Relaxed surfaces of LiNbRb2Te4 (Fddd)

Miller indices refer to the conventional cell with roughly a = 6.5 Å, b = 14.2 Å, c = 26.0 Å. A slab's termination, or an adsorbate's site, needn't be the most stable one. Unless it was free, the lattice is the bulk crystal's, which may come from another functional.

A (011) slab (4 Li, 4 Nb, 8 Rb and 16 Te atoms), relaxed in r2SCAN+rVV10:
32
Lattice="6.5714 0 0 0 14.716 0 0 0 26.679" pbc="T T F"
Te 0.952 6.659 8.104
Te 2.333 14.017 8.104
Rb 0.622 2.691 8.273
Rb 2.663 10.049 8.273
Te 3.915 3.869 9.52
Te 5.942 11.227 9.52
Li 5.676 5.979 10.05
Li 4.181 13.337 10.05
Nb 2.406 5.915 10.139
Nb 0.88 13.273 10.139
Te 5.951 0.544 10.969
Te 3.906 7.902 10.969
Te 0.818 5.178 12.08
Te 2.468 12.536 12.08
Rb 2.614 1.808 12.463
Rb 0.672 9.166 12.463
Rb 3.958 5.936 14.217
Rb 5.899 13.294 14.217
Te 5.753 2.565 14.599
Te 4.104 9.923 14.599
Te 0.62 7.2 15.71
Te 2.665 14.558 15.71
Nb 4.166 1.828 16.541
Nb 5.691 9.186 16.541
Li 0.895 1.765 16.629
Li 2.391 9.123 16.629
Te 2.656 3.874 17.159
Te 0.629 11.232 17.159
Rb 5.949 5.052 18.406
Rb 3.908 12.41 18.406
Te 5.619 1.085 18.575
Te 4.238 8.443 18.575

A (001) slab (2 Li, 2 Nb, 4 Rb and 8 Te atoms), relaxed in r2SCAN+rVV10:
16
Lattice="6.5714 0 0 3.2857 7.1626 0 0 0 25.8919" pbc="T T F"
Rb 2.464 1.791 8.083
Te 5.65 3.885 8.21
Te 9.135 6.859 8.21
Nb 4.107 5.372 9.704
Li 7.393 5.372 9.77
Te 2.606 3.866 11.239
Te 5.608 6.878 11.239
Rb 5.75 1.791 11.516
Rb 4.107 5.372 14.375
Te 4.249 0.285 14.653
Te 7.251 3.297 14.653
Li 2.464 1.791 16.122
Nb 5.75 1.791 16.188
Te 0.722 0.304 17.682
Te 4.207 3.277 17.682
Rb 7.393 5.372 17.809

A (111) slab (4 Li, 4 Nb, 8 Rb and 16 Te atoms), relaxed in r2SCAN+rVV10 with the first 12 atoms held:
32
Lattice="7.8802 0 0 1.37 13.1976 0 0 0 26.4017" pbc="T T F"
Nb 0.6 2.455 11.019
Te 6.643 10.406 11.862
Te 6.48 3.753 12.095
Rb 8.48 6.98 12.07
Li 4.54 8.716 12.474
Te 1.333 0.531 12.634
Te 2.437 9.963 13.768
Li 7.11 1.779 13.928
Rb 3.17 3.515 14.331
Te 5.17 6.742 14.307
Te 5.007 0.089 14.54
Nb 3.17 8.04 15.383
Te 4.989 11.88 8.243
Te 7.578 8.381 8.312
Li 2.297 1.14 8.521
Rb 5.804 5.198 8.715
Te 7.488 1.429 8.8
Nb 5.693 9.674 9.519
Te 3.709 8.008 9.94
Rb 1.751 11.125 9.897
Te 2.708 3.827 10.323
Rb 4.722 0.648 11.097
Rb 6.928 9.847 15.304
Te 1.062 6.667 16.078
Te 7.942 2.487 16.462
Rb 3.39 12.567 16.505
Nb 5.958 0.821 16.882
Te 4.162 9.065 17.602
Rb 5.846 5.297 17.687
Li 1.474 9.355 17.881
Te 4.073 2.114 18.09
Te 8.031 11.812 18.159

A (155) slab (10 Li, 10 Nb, 20 Rb and 40 Te atoms), relaxed in r2SCAN+rVV10 with the first 42 atoms held:
80
Lattice="14.716 0 0 3.4862 17.5797 0 0 0 30.0662" pbc="T T F"
Rb 5.608 3.303 12.176
Te 14.217 8.623 12.403
Nb 16.266 10.249 12.402
Te 2.136 4.799 12.517
Rb 12.208 17.195 12.628
Rb 12.966 4.839 12.761
Te 8.323 17.234 12.871
Nb 8.908 11.784 12.987
Te 10.957 13.411 12.986
Rb 1.364 1.151 13.212
Te 12.195 0.959 13.368
Li 16.266 13.32 13.571
Te 3.599 15.177 13.658
Te 6.859 12.998 14.069
Li 8.908 14.855 14.156
Te 9.494 9.636 14.359
Rb 5.608 9.444 14.515
Te 14.217 14.764 14.742
Nb 16.266 16.39 14.741
Te 16.852 10.94 14.856
Rb 8.722 5.756 14.967
Rb 12.966 10.98 15.1
Te 4.837 5.796 15.21
Nb 5.422 0.346 15.325
Te 7.471 1.972 15.325
Rb 16.08 7.292 15.551
Te 12.195 7.1 15.707
Li 12.78 1.881 15.91
Te 14.829 3.738 15.997
Te 3.373 1.559 16.408
Li 5.422 3.416 16.495
Te 9.494 15.777 16.698
Rb 5.608 15.586 16.854
Te 10.731 3.326 17.081
Nb 12.78 4.952 17.08
Te 16.852 17.081 17.195
Rb 8.722 11.898 17.306
Rb 12.966 17.121 17.438
Te 4.837 11.937 17.549
Nb 5.422 6.487 17.664
Te 7.471 8.113 17.663
Rb 16.08 13.433 17.89
Te 8.059 5.873 7.706
Rb 12.268 4.512 8.354
Li 6.875 3.579 8.724
Te 15.634 6.206 8.698
Rb 4.653 6.888 8.686
Te 4.075 3.243 8.953
Te 14.658 2.289 9.946
Nb 1.794 4.103 9.994
Nb 8.743 5.702 10.222
Rb 12.117 10.839 10.484
Te 10.938 7.067 10.648
Te 8.269 11.061 10.559
Te 9.009 3.135 10.739
Te 15.618 12.38 11.046
Rb 4.782 12.659 11.114
Li 1.561 7.174 11.204
Te 3.646 9.087 11.364
Te 6.874 6.728 11.735
Li 8.893 8.657 11.802
Li 12.795 8.079 18.264
Te 14.814 10.008 18.332
Te 3.326 7.65 18.703
Li 5.411 9.562 18.862
Rb 2.19 4.077 18.953
Te 6.07 4.356 19.02
Te 12.679 13.601 19.327
Te 10.75 9.669 19.418
Te 13.42 5.675 19.507
Rb 9.571 5.897 19.583
Nb 12.946 11.034 19.844
Nb 5.178 12.633 20.072
Te 7.031 14.448 20.12
Te 2.898 13.493 21.113
Li 14.813 13.157 21.342
Rb 2.32 9.848 21.381
Te 6.054 10.53 21.368
Rb 9.42 12.224 21.712
Te 13.63 10.863 22.36

A (155) slab (16 Li, 16 Nb, 32 Rb and 64 Te atoms), relaxed in r2SCAN+rVV10 with the first 38 atoms held:
128
Lattice="14.716 0 0 3.4862 17.5797 0 0 0 37.0829" pbc="T T F"
Te 12.195 7.1 15.707
Li 12.78 1.881 15.91
Te 14.829 3.738 15.997
Te 3.373 1.559 16.408
Li 5.422 3.416 16.495
Te 9.494 15.777 16.698
Rb 5.608 15.586 16.854
Te 10.731 3.326 17.081
Nb 12.78 4.952 17.08
Te 16.852 17.081 17.195
Rb 8.722 11.898 17.306
Rb 12.966 17.121 17.438
Te 4.837 11.937 17.549
Nb 5.422 6.487 17.664
Te 7.471 8.113 17.663
Rb 16.08 13.433 17.89
Te 12.195 13.241 18.046
Li 12.78 8.022 18.249
Te 14.829 9.879 18.336
Te 3.373 7.701 18.747
Li 5.422 9.558 18.834
Te 6.007 4.338 19.037
Rb 2.122 4.147 19.193
Te 10.731 9.467 19.419
Nb 12.78 11.093 19.419
Te 13.365 5.643 19.534
Rb 5.236 0.459 19.644
Rb 9.48 5.682 19.777
Te 1.351 0.498 19.888
Nb 5.422 12.628 20.003
Te 7.471 14.254 20.002
Rb 12.594 1.994 20.229
Te 8.709 1.803 20.385
Li 12.78 14.163 20.588
Te 14.829 16.02 20.675
Te 3.373 13.842 21.086
Li 5.422 15.699 21.173
Te 6.007 10.479 21.376
Te 8.093 5.593 7.863
Rb 12.206 4.595 8.386
Te 15.659 6.168 8.587
Rb 4.669 6.801 8.692
Li 6.809 3.401 9.028
Te 4.035 3.133 9.127
Te 14.567 2.312 9.977
Nb 1.737 4.096 9.988
Nb 8.644 5.571 10.42
Rb 12.02 10.634 10.509
Te 8.122 11.038 10.5
Te 10.847 6.906 10.915
Te 15.423 12.385 11
Te 8.8 3.059 11.141
Li 1.508 7.233 11.084
Rb 4.71 12.701 11.18
Te 3.558 9.167 11.279
Li 8.746 8.631 11.744
Te 6.724 6.725 11.768
Nb 16.17 10.29 12.356
Te 2.054 4.902 12.471
Te 14.221 8.542 12.484
Rb 5.337 3.374 12.554
Rb 12.188 17.087 12.686
Rb 13.082 4.645 12.792
Te 10.938 13.339 12.843
Nb 8.849 11.758 12.902
Te 8.291 17.236 12.856
Rb 1.293 1.2 13.237
Te 12.089 1.001 13.399
Li 16.174 13.399 13.47
Te 3.564 15.242 13.647
Te 6.888 12.977 14.138
Li 8.949 14.835 14.102
Te 9.476 9.593 14.246
Rb 5.559 9.446 14.511
Nb 16.221 16.431 14.733
Te 16.81 11.031 14.788
Te 14.187 14.78 14.794
Rb 8.766 5.723 14.851
Rb 12.936 11.004 15.091
Te 4.797 5.804 15.226
Nb 5.41 0.336 15.31
Te 7.473 1.954 15.313
Rb 16.075 7.326 15.553
Rb 2.127 10.254 21.53
Te 10.729 15.626 21.77
Nb 12.792 17.244 21.773
Te 13.405 11.776 21.857
Rb 5.266 6.576 21.992
Rb 9.436 11.857 22.232
Nb 1.981 1.149 22.35
Te 4.015 2.8 22.289
Te 1.392 6.549 22.295
Rb 12.643 8.134 22.571
Te 8.726 7.987 22.836
Te 11.314 4.603 22.945
Li 9.253 2.745 22.981
Te 14.638 2.337 23.436
Li 2.029 4.181 23.613
Te 6.113 16.579 23.683
Rb 16.909 16.38 23.846
Te 9.911 0.344 24.227
Te 7.264 4.241 24.24
Nb 9.353 5.822 24.181
Rb 5.12 12.935 24.291
Rb 6.014 0.492 24.397
Rb 12.865 14.206 24.529
Te 3.981 9.038 24.599
Te 16.148 12.678 24.612
Nb 2.032 7.289 24.727
Li 9.456 8.948 25.339
Te 11.478 10.855 25.315
Te 14.645 8.413 25.804
Rb 13.493 4.879 25.903
Te 9.402 14.521 25.942
Li 16.694 10.347 25.998
Te 2.779 5.194 26.083
Te 7.355 10.674 26.167
Te 10.081 6.542 26.583
Rb 6.183 6.946 26.573
Nb 9.558 12.009 26.663
Nb 16.465 13.484 27.095
Te 3.635 15.267 27.106
Te 14.167 14.446 27.956
Li 11.393 14.179 28.055
Rb 13.533 10.779 28.391
Te 2.543 11.412 28.496
Rb 5.996 12.985 28.697
Te 10.109 11.987 29.22

A (122) slab (10 Li, 10 Nb, 20 Rb and 40 Te atoms), relaxed in r2SCAN+rVV10 with the first 42 atoms held:
80
Lattice="14.716 0 0 6.9723 18.1475 0 0 0 30.6271" pbc="T T F"
Nb 5.422 1.562 12.481
Li 8.908 10.636 12.481
Te 8.323 13.327 12.746
Te 18.315 11.125 12.816
Rb 12.208 13.385 12.986
Rb 12.966 6.697 13.11
Te 16.852 6.755 13.349
Te 6.859 8.957 13.28
Nb 12.78 0.373 13.614
Li 16.266 9.446 13.614
Te 12.195 2.885 14.049
Rb 1.364 3.122 14.119
Te 10.957 9.757 14.119
Rb 5.608 5.508 14.242
Te 17.703 17.02 14.242
Te 9.494 5.744 14.312
Nb 8.908 8.257 14.747
Li 12.394 17.33 14.747
Te 4.837 1.874 15.012
Te 7.086 17.819 15.082
Rb 8.722 1.932 15.252
Rb 16.453 13.392 15.375
Te 10.345 15.651 15.545
Te 5.622 13.449 15.615
Nb 16.266 7.067 15.88
Li 19.752 16.14 15.88
Te 15.681 9.579 16.315
Rb 4.85 9.816 16.385
Te 14.444 16.451 16.385
Te 14.217 5.567 16.508
Rb 9.095 12.202 16.508
Te 12.98 12.438 16.578
Li 8.908 5.877 17.013
Nb 12.394 14.951 17.013
Te 3.599 6.366 17.347
Te 8.323 8.568 17.278
Rb 12.208 8.626 17.517
Rb 12.966 1.938 17.641
Te 6.859 4.198 17.811
Te 2.136 1.996 17.881
Li 16.266 4.687 18.146
Nb 19.752 13.761 18.146
Li 8.353 15.539 8.315
Te 16.96 11.352 8.773
Rb 13.202 12.153 8.92
Te 6.612 13.631 8.853
Te 10.656 14.863 9.49
Te 9.641 10.668 9.75
Rb 5.613 10.273 9.98
Li 5.428 3.619 10.178
Nb 8.819 13.088 10.191
Te 3.331 2.271 11.034
Rb 16.43 17.964 11.017
Te 20.362 18.121 11.105
Nb 16.297 11.75 11.24
Te 15.634 14.269 11.564
Te 7.484 3.059 11.758
Te 14.217 10.279 11.896
Rb 19.513 14.552 12.001
Te 12.933 17.21 12.057
Rb 9.116 16.982 12.232
Rb 8.315 16.489 18.395
Rb 5.661 0.771 18.626
Te 19.214 16.261 18.57
Te 10.958 5.044 18.731
Te 17.691 12.264 18.869
Te 9.541 1.054 19.063
Nb 8.877 3.573 19.388
Te 11.785 15.349 19.522
Te 7.127 13.052 19.593
Rb 15.717 15.507 19.61
Nb 1.639 2.236 20.436
Li 5.03 11.704 20.449
Rb 4.845 5.051 20.648
Te 15.533 4.655 20.877
Te 14.518 0.46 21.137
Rb 11.973 3.17 21.707
Te 3.846 1.692 21.774
Te 8.215 3.972 21.854
Li 9.078 17.931 22.312

A (101) slab (8 Li, 8 Nb, 16 Rb and 32 Te atoms), relaxed in r2SCAN+rVV10 with the first 20 atoms held:
64
Lattice="13.2685 0 0 0 14.3251 0 0 0 29.141" pbc="T T F"
Nb 9.138 1.791 12.979
Li 2.503 5.372 12.979
Li 9.138 8.953 12.979
Nb 2.503 12.534 12.979
Rb 0.37 1.791 14.129
Te 7.301 3.294 14.077
Te 0.666 11.031 14.077
Rb 7.004 12.534 14.129
Te 0.605 6.876 14.317
Te 7.239 7.45 14.317
Te 10.222 0.287 14.824
Te 3.588 14.038 14.824
Rb 10.458 5.372 15.012
Rb 3.823 8.953 15.012
Te 3.527 3.868 15.064
Te 10.161 10.457 15.064
Li 8.324 1.791 16.162
Nb 1.69 5.372 16.162
Nb 8.324 8.953 16.162
Li 1.69 12.534 16.162
Te 2.778 6.845 8.028
Te 9.413 7.48 8.028
Rb 12.553 5.595 8.796
Rb 5.919 8.73 8.796
Te 5.831 3.905 9.065
Te 12.465 10.42 9.065
Nb 3.741 5.304 9.881
Nb 10.376 9.021 9.881
Li 8.15 2.55 9.953
Li 1.516 11.775 9.953
Te 1.771 3.845 10.83
Te 8.405 10.48 10.83
Rb 7.986 5.84 11.223
Rb 1.351 8.485 11.223
Te 7.927 0.198 11.266
Te 1.293 14.128 11.266
Te 10.759 3.268 11.554
Te 4.125 11.057 11.554
Te 4.531 6.86 11.834
Te 11.166 7.465 11.834
Rb 4.618 1.76 11.897
Rb 11.252 12.565 11.897
Rb 6.209 5.402 17.244
Rb 12.844 8.923 17.244
Te 6.296 0.303 17.307
Te 12.93 14.022 17.307
Te 0.068 3.894 17.587
Te 6.703 10.431 17.587
Rb 2.842 1.322 17.918
Te 2.9 6.965 17.875
Te 9.534 7.36 17.875
Rb 9.476 13.003 17.918
Te 9.056 3.318 18.311
Te 2.422 11.007 18.311
Li 2.677 4.612 19.188
Li 9.312 9.713 19.188
Nb 7.086 1.859 19.26
Nb 0.452 12.466 19.26
Te 4.997 3.258 20.076
Te 11.631 11.068 20.076
Rb 11.543 1.567 20.345
Rb 4.909 12.758 20.345
Te 8.049 0.318 21.113
Te 1.415 14.007 21.113

A (115) slab (6 Li, 6 Nb, 12 Rb and 24 Te atoms), relaxed in r2SCAN+rVV10 with the first 30 atoms held:
48
Lattice="7.8802 0 0 -1.0302 19.7037 0 0 0 32.462" pbc="T T F"
Te 7.747 0.371 12.317
Te 4.243 14.806 12.351
Te 6.65 9.262 13.145
Rb 3.51 18.374 13.419
Te 0.037 13.323 13.628
Nb 0.77 10.817 13.795
Rb 5.91 3.26 14.172
Rb 3.34 7.391 14.393
Nb -0.43 19.537 14.77
Te 0.303 17.032 14.937
Rb 4.71 11.98 15.146
Te 2.6 1.389 15.42
Li 7.28 8.554 15.744
Te 0.03 5.878 16.058
Te 1.503 10.279 16.248
Te 3.977 15.548 16.214
Te 6.48 0.246 16.404
Li 6.08 17.274 16.718
Te 3.91 4.735 17.041
Rb 0.77 13.848 17.316
Te 5.177 8.796 17.525
Nb 5.91 6.29 17.692
Rb 2.14 18.437 18.069
Rb 0.6 2.864 18.29
Nb 4.71 15.011 18.667
Te 5.443 12.505 18.834
Rb 1.97 7.453 19.043
Te 6.71 16.566 19.317
Te 6.643 5.753 20.145
Te 1.237 11.022 20.111
Li 4.632 17.687 8.178
Te 5.462 15.176 8.291
Te 1.503 13.814 9.287
Nb 3.428 15.424 9.933
Te 2.617 17.941 9.865
Rb 6.079 12.078 10.56
Rb -0.433 16.432 11.364
Li 2.154 13.098 11.864
Te 2.766 10.414 12.154
Te 2.714 15.413 20.308
Li 3.326 12.729 20.598
Rb 5.913 9.396 21.098
Rb -0.599 13.749 21.902
Nb 2.052 10.404 22.529
Te 2.863 7.887 22.597
Te 3.977 12.014 23.175
Te 0.018 10.651 24.171
Li 0.848 8.141 24.284

A (113) slab (6 Li, 6 Nb, 12 Rb and 24 Te atoms), relaxed in r2SCAN+rVV10 with the first 32 atoms held:
48
Lattice="7.8802 0 0 -3.7702 15.6694 0 0 0 34.276" pbc="T T F"
Rb 5.91 4.099 12.644
Li -0.6 9.618 12.85
Te 1.503 11.414 12.91
Rb 0.77 15.136 13.056
Te 0.03 7.104 13.82
Nb 0.6 0.929 14.075
Te 2.6 2.597 14.319
Te 5.177 10.295 14.515
Te -2.437 14.213 14.86
Te 3.91 6.242 15.057
Nb 5.91 7.91 15.3
Te 6.48 1.735 15.556
Rb 1.97 9.372 16.319
Te 1.237 13.094 16.466
Li 3.34 14.891 16.525
Rb 0.6 4.74 16.732
Rb 3.17 0.684 17.544
Li 4.54 6.202 17.751
Te -1.237 7.999 17.81
Rb -1.97 11.721 17.957
Te 5.17 3.689 18.72
Nb 1.97 13.183 18.976
Te 3.97 14.851 19.219
Te 2.437 6.88 19.416
Te 2.703 10.798 19.761
Te 1.17 2.826 19.957
Nb 3.17 4.495 20.201
Te -0.03 13.989 20.456
Rb -0.77 5.957 21.22
Te -1.503 9.679 21.366
Li 0.6 11.476 21.426
Rb 5.74 1.325 21.632
Li 1.917 13.193 8.195
Te 2.724 10.766 8.889
Te -0.152 13.799 9.718
Te -1.233 9.649 10.187
Nb 0.679 11.392 10.413
Te -0.185 0.82 11.584
Rb 4.702 12.767 11.572
Rb 3.286 8.401 11.876
Rb 4.594 12.692 22.4
Te 3.955 4.604 22.692
Rb 3.178 8.326 22.704
Nb -0.679 9.701 23.863
Te 1.233 11.444 24.089
Te 0.152 7.295 24.558
Te 5.156 10.327 25.387
Li 5.963 7.9 26.081
